Relaxed structures from a DFT study of O at the Σ9 (221)[1-10] symmetric tilt grain boundary in bcc Mo

They can include metastable forms and reference structures, such as a clean host or a free molecule. Learned potentials proposed many of the starting structures, and made any amorphous part.

A slab (Mo144O), relaxed in r2SCAN with the first 21 atoms held:
145
Lattice="6.6838 6.6838 0 -6.6838 6.6838 0 0 0 37.46" pbc="T T F"
Mo -2.228 5.254 17.166
Mo 2.228 5.254 17.166
Mo 0 11.938 17.166
Mo -4.456 6.879 17.912
Mo 0 6.879 17.912
Mo 4.456 6.879 17.912
Mo 0 1.674 18.195
Mo -2.228 8.359 18.195
Mo 2.228 8.358 18.195
Mo 0 4.345 19.529
Mo -2.228 5.859 19.489
Mo 2.228 5.86 19.489
Mo -2.228 11.029 19.529
Mo 2.228 11.029 19.529
Mo 0 12.543 19.489
Mo -2.228 2.831 19.951
Mo 2.228 2.831 19.951
Mo 0 9.515 19.951
Mo 0 1.417 20.765
Mo -2.228 8.102 20.765
Mo 2.228 8.101 20.765
O 0.001 12.583 5.809
Mo 0 1.006 6.41
Mo -2.238 7.586 6.5
Mo 2.239 7.586 6.5
Mo -2.206 2.376 6.947
Mo 2.207 2.376 6.947
Mo 0 8.976 6.968
Mo 0 3.902 7.413
Mo -2.245 10.515 7.439
Mo 2.246 10.515 7.439
Mo 0.001 11.977 7.682
Mo -2.238 5.345 7.871
Mo 2.239 5.345 7.871
Mo -4.475 6.802 8.337
Mo 0 6.805 8.321
Mo 4.476 6.802 8.337
Mo 0 1.593 8.888
Mo -2.238 8.27 8.873
Mo 2.239 8.27 8.873
Mo -2.217 3.071 9.415
Mo 2.218 3.071 9.415
Mo 0 9.729 9.416
Mo -4.477 4.559 9.901
Mo 0 4.564 9.918
Mo 4.478 4.559 9.901
Mo 0 12.721 10.441
Mo -2.232 6.048 10.461
Mo 2.232 6.048 10.461
Mo -4.46 7.537 10.975
Mo 0 7.535 10.987
Mo 4.46 7.537 10.975
Mo 0 2.345 11.533
Mo -2.228 9.029 11.538
Mo 2.229 9.029 11.538
Mo 0 10.518 12.049
Mo -2.234 3.834 12.052
Mo 2.235 3.834 12.052
Mo -4.459 5.324 12.56
Mo 0 5.324 12.565
Mo 4.46 5.324 12.56
Mo 0 0.125 13.092
Mo -2.23 6.81 13.101
Mo 2.231 6.81 13.101
Mo -4.459 8.285 13.627
Mo 0 8.284 13.63
Mo 4.46 8.285 13.627
Mo 0 3.098 14.131
Mo -2.228 9.78 14.13
Mo 2.228 9.78 14.13
Mo -2.229 4.569 14.647
Mo 2.229 4.569 14.647
Mo 0 11.254 14.646
Mo -4.458 6.061 15.197
Mo 0 6.063 15.198
Mo 4.458 6.061 15.197
Mo 0 0.86 15.715
Mo -2.228 7.543 15.713
Mo 2.229 7.543 15.713
Mo -2.228 2.341 16.266
Mo 2.228 2.341 16.266
Mo 0 9.025 16.265
Mo 0 3.828 16.749
Mo -2.228 10.513 16.75
Mo 2.228 10.512 16.75
Mo -4.456 6.591 21.27
Mo 0 6.591 21.269
Mo 4.457 6.59 21.27
Mo -2.228 5.025 21.813
Mo 2.228 5.025 21.812
Mo 0 11.709 21.813
Mo 0 3.573 22.231
Mo -2.227 10.258 22.231
Mo 2.228 10.257 22.231
Mo -4.455 8.778 22.796
Mo 0 8.778 22.796
Mo 4.456 8.778 22.796
Mo 0 0.629 23.349
Mo -2.228 7.312 23.35
Mo 2.229 7.312 23.35
Mo -4.455 5.81 23.847
Mo 0 5.81 23.847
Mo 4.456 5.81 23.847
Mo -2.227 4.325 24.363
Mo 2.228 4.325 24.363
Mo 0.001 11.008 24.363
Mo 0.001 2.847 24.899
Mo -2.227 9.531 24.899
Mo 2.229 9.531 24.899
Mo -4.455 8.041 25.414
Mo 0.001 8.041 25.414
Mo 4.457 8.041 25.414
Mo -2.227 6.548 25.931
Mo 2.229 6.548 25.931
Mo 0.001 13.232 25.932
Mo -4.455 5.059 26.486
Mo 0.001 5.06 26.486
Mo 4.457 5.059 26.486
Mo -2.227 3.569 27.018
Mo 2.229 3.569 27.018
Mo 0.001 10.253 27.019
Mo 0.001 2.08 27.551
Mo -2.227 8.764 27.551
Mo 2.229 8.764 27.551
Mo -4.455 7.269 28.061
Mo 0.001 7.269 28.061
Mo 4.457 7.269 28.061
Mo -2.227 5.793 28.597
Mo 2.229 5.793 28.597
Mo 0.001 12.477 28.597
Mo 0.001 4.312 29.168
Mo -2.227 10.996 29.168
Mo 2.229 10.996 29.168
Mo -2.227 2.854 29.606
Mo 2.229 2.854 29.606
Mo 0.001 9.538 29.606
Mo 0.001 1.387 30.042
Mo -2.227 8.071 30.043
Mo 2.229 8.071 30.043
Mo -4.455 6.56 30.513
Mo 0.001 6.56 30.513
Mo 4.457 6.56 30.513
Mo -2.227 5.133 30.969
Mo 2.229 5.133 30.969
Mo 0.001 11.816 30.969

A slab (Mo144O), relaxed in r2SCAN with the first 21 atoms held:
145
Lattice="6.6838 6.6838 0 -6.6838 6.6838 0 0 0 37.46" pbc="T T F"
Mo -2.228 5.254 17.166
Mo 2.228 5.254 17.166
Mo 0 11.938 17.166
Mo -4.456 6.879 17.912
Mo 0 6.879 17.912
Mo 4.456 6.879 17.912
Mo 0 1.674 18.195
Mo -2.228 8.359 18.195
Mo 2.228 8.358 18.195
Mo 0 4.345 19.529
Mo -2.228 5.859 19.489
Mo 2.228 5.86 19.489
Mo -2.228 11.029 19.529
Mo 2.228 11.029 19.529
Mo 0 12.543 19.489
Mo -2.228 2.831 19.951
Mo 2.228 2.831 19.951
Mo 0 9.515 19.951
Mo 0 1.417 20.765
Mo -2.228 8.102 20.765
Mo 2.228 8.101 20.765
Mo 0 0.934 6.494
Mo -2.228 7.618 6.494
Mo 2.228 7.618 6.493
Mo -2.228 2.355 6.951
Mo 2.228 2.355 6.951
Mo 0 9.039 6.951
Mo 0 3.87 7.423
Mo -2.228 10.553 7.423
Mo 2.228 10.553 7.423
Mo -2.228 5.335 7.858
Mo 2.228 5.336 7.858
Mo 0 12.019 7.858
Mo -4.456 6.797 8.298
Mo 0 6.797 8.299
Mo 4.456 6.797 8.299
Mo 0 1.593 8.868
Mo -2.228 8.277 8.868
Mo 2.228 8.277 8.868
Mo -2.228 3.07 9.406
Mo 2.228 3.07 9.406
Mo 0 9.754 9.406
Mo -4.456 4.561 9.911
Mo 0 4.561 9.911
Mo 4.455 4.561 9.911
Mo -2.228 6.054 10.45
Mo 2.228 6.054 10.45
Mo 0 12.738 10.45
Mo -4.456 7.543 10.977
Mo 0 7.543 10.977
Mo 4.456 7.543 10.977
Mo 0 2.348 11.538
Mo -2.228 9.032 11.538
Mo 2.228 9.032 11.538
Mo -2.228 3.837 12.051
Mo 2.228 3.836 12.051
Mo 0 10.52 12.051
Mo -4.456 5.329 12.559
Mo 0 5.329 12.559
Mo 4.456 5.329 12.559
Mo 0 0.126 13.098
Mo -2.228 6.81 13.098
Mo 2.228 6.81 13.098
Mo -4.456 8.287 13.627
Mo 0 8.287 13.627
Mo 4.455 8.287 13.627
Mo 0 3.096 14.129
Mo -2.228 9.78 14.129
Mo 2.228 9.78 14.129
Mo -2.228 4.57 14.644
Mo 2.228 4.57 14.644
Mo 0 11.254 14.644
Mo -4.456 6.061 15.197
Mo 0 6.061 15.197
Mo 4.456 6.061 15.197
Mo 0 0.859 15.711
Mo -2.228 7.543 15.711
Mo 2.228 7.544 15.712
Mo -2.228 2.34 16.264
Mo 2.228 2.34 16.265
Mo 0 9.024 16.264
Mo 0 3.828 16.748
Mo -2.228 10.512 16.748
Mo 2.228 10.512 16.748
Mo -4.456 6.592 21.267
Mo -0.002 6.59 21.26
Mo 4.457 6.59 21.26
Mo -2.226 5.026 21.815
Mo 2.227 5.024 21.813
Mo -0.003 11.71 21.815
Mo 0.001 3.575 22.23
Mo -2.23 10.259 22.23
Mo 2.227 10.262 22.225
Mo -4.457 8.775 22.796
Mo -0.001 8.778 22.795
Mo 4.455 8.778 22.795
Mo -0.001 0.628 23.348
Mo -2.229 7.312 23.348
Mo 2.227 7.318 23.334
Mo -4.457 5.806 23.848
Mo 0.005 5.811 23.854
Mo 4.449 5.811 23.854
Mo -2.232 4.323 24.358
Mo 2.227 4.326 24.365
Mo 0.002 11.007 24.358
Mo -0.001 2.846 24.896
Mo -2.23 9.53 24.896
Mo 2.227 9.518 24.906
Mo -4.457 8.047 25.419
Mo -0.002 8.037 25.413
Mo 4.455 8.037 25.413
Mo -2.23 6.548 25.93
Mo -0.001 13.232 25.93
Mo 2.226 6.538 25.958
Mo -4.458 5.062 26.484
Mo -0.015 5.051 26.48
Mo 4.468 5.051 26.48
Mo -2.225 3.564 27.021
Mo 2.226 3.562 27.025
Mo -0.007 10.248 27.021
Mo 2.226 8.781 27.541
Mo -0.003 2.076 27.557
Mo -2.229 8.76 27.557
Mo -4.458 7.256 28.056
Mo -0.008 7.266 28.06
Mo 4.46 7.266 28.06
Mo 2.226 5.816 28.522
Mo -2.231 5.789 28.598
Mo -0.002 12.473 28.598
Mo 0.045 4.338 29.177
Mo -2.277 11.022 29.177
Mo 2.226 10.985 29.155
Mo -2.227 2.851 29.601
Mo 2.226 2.855 29.623
Mo -0.005 9.535 29.601
Mo -0.001 1.393 30.036
Mo 2.226 7.994 30.029
Mo -2.231 8.077 30.036
Mo -4.458 6.547 30.507
Mo -0.004 6.555 30.522
Mo 4.455 6.556 30.522
Mo -2.239 5.109 30.959
Mo 0.006 11.793 30.959
Mo 2.226 5.117 31.217
O 2.225 4.771 32.876
